Relaxed structures: Fm-3m Ag(100) on P42/mnm RuO2(110)

5 cells of Ag(100) on 2 of RuO2(110), with [031] along [001]; the film is strained by −2.1% and −3.6% in the plane and +3.8% along its normal. The learned potential PET-MAD placed the film on the substrate, for up to three pairs of terminations. DFT then relaxed up to 6 Å on each side of the interface, with the rest of the substrate held and the rest of the film rigid, and the same atoms of each slab alone.

The interface (Ag30O32Ru16), relaxed in r2SCAN+rVV10:
78
Lattice="6.2205 0 0 0 6.3195 0 0 0 38.4" pbc="T T F"
O 3.106 0.005 7.098
O 6.216 0.005 7.098
Ru 1.553 0.001 8.19
Ru 4.663 0.001 8.19
O 1.556 1.961 8.222
O 4.666 1.961 8.222
O 1.558 4.363 8.221
O 4.668 4.363 8.221
Ru 0.002 3.162 8.366
Ru 3.112 3.162 8.366
O 0.002 0.001 9.48
O 3.112 0.001 9.48
O 3.109 3.159 10.235
O 6.219 3.159 10.235
Ru 0.001 0.002 11.419
Ru 3.112 0.002 11.419
O 1.556 1.221 11.434
O 4.667 1.221 11.434
Ru 1.555 3.16 11.449
Ru 4.665 3.16 11.449
O 1.557 5.1 11.436
O 4.667 5.1 11.436
O 0 3.16 12.669
O 3.11 3.16 12.669
O 0 0 13.37
O 3.11 0 13.37
Ru 4.666 0 14.61
O 1.555 1.932 14.602
O 4.665 1.933 14.601
Ru 0 3.159 14.6
Ru 3.11 3.159 14.595
O 1.555 4.386 14.601
O 4.665 4.387 14.602
Ru 1.554 6.318 14.61
O 0 0 15.832
O 3.11 0 15.834
O 0 3.158 16.516
O 3.11 3.159 16.509
Ru 0 0 17.749
Ru 3.11 0 17.731
Ru 1.565 3.161 17.735
Ru 4.655 3.158 17.736
O 1.554 1.227 17.814
O 4.667 1.223 17.793
O 1.553 5.096 17.793
O 4.667 5.093 17.814
O 0 3.159 18.875
O 3.11 3.16 19.02
Ag 1.208 0.632 20.592
Ag 5.012 5.696 20.59
Ag 3.703 1.806 20.71
Ag 2.518 4.522 20.708
Ag 0 3.166 20.96
Ag 3.11 0.005 22.783
Ag 5.587 1.242 22.826
Ag 0.634 5.087 22.826
Ag 1.887 2.522 22.858
Ag 4.334 3.808 22.859
Ag 1.242 0.635 24.957
Ag 3.732 1.888 24.96
Ag 0.001 3.165 24.951
Ag 2.49 4.442 24.96
Ag 4.98 5.695 24.957
Ag 3.111 0.005 27.065
Ag 5.599 1.269 27.065
Ag 1.867 2.533 27.065
Ag 4.355 3.797 27.065
Ag 0.623 5.061 27.065
Ag 1.236 0.632 29.189
Ag 3.725 1.896 29.189
Ag 6.213 3.16 29.189
Ag 2.481 4.424 29.189
Ag 4.969 5.688 29.189
Ag 3.101 0.001 31.283
Ag 5.59 1.265 31.283
Ag 1.857 2.529 31.283
Ag 4.346 3.793 31.283
Ag 0.613 5.057 31.283

The strained slab of Fm-3m Ag(100) alone (Ag30), relaxed in r2SCAN+rVV10:
30
Lattice="6.2205 0 0 0 6.3195 0 0 0 24" pbc="T T F"
Ag 1.243 0.637 6.723
Ag 3.731 1.901 6.723
Ag 6.219 3.165 6.723
Ag 2.487 4.429 6.723
Ag 4.975 5.693 6.723
Ag 3.11 0.005 8.817
Ag 5.598 1.269 8.817
Ag 1.866 2.533 8.817
Ag 4.354 3.797 8.817
Ag 0.622 5.061 8.817
Ag 1.247 0.638 10.94
Ag 3.735 1.902 10.94
Ag 0.003 3.166 10.94
Ag 2.491 4.429 10.94
Ag 4.979 5.693 10.94
Ag 3.116 0.007 13.06
Ag 5.604 1.271 13.06
Ag 1.872 2.535 13.06
Ag 4.36 3.799 13.06
Ag 0.628 5.062 13.06
Ag 1.241 0.634 15.184
Ag 3.729 1.898 15.184
Ag 6.218 3.162 15.184
Ag 2.485 4.426 15.184
Ag 4.974 5.69 15.184
Ag 3.106 0.003 17.277
Ag 5.594 1.267 17.277
Ag 1.862 2.531 17.277
Ag 4.35 3.794 17.277
Ag 0.618 5.058 17.277
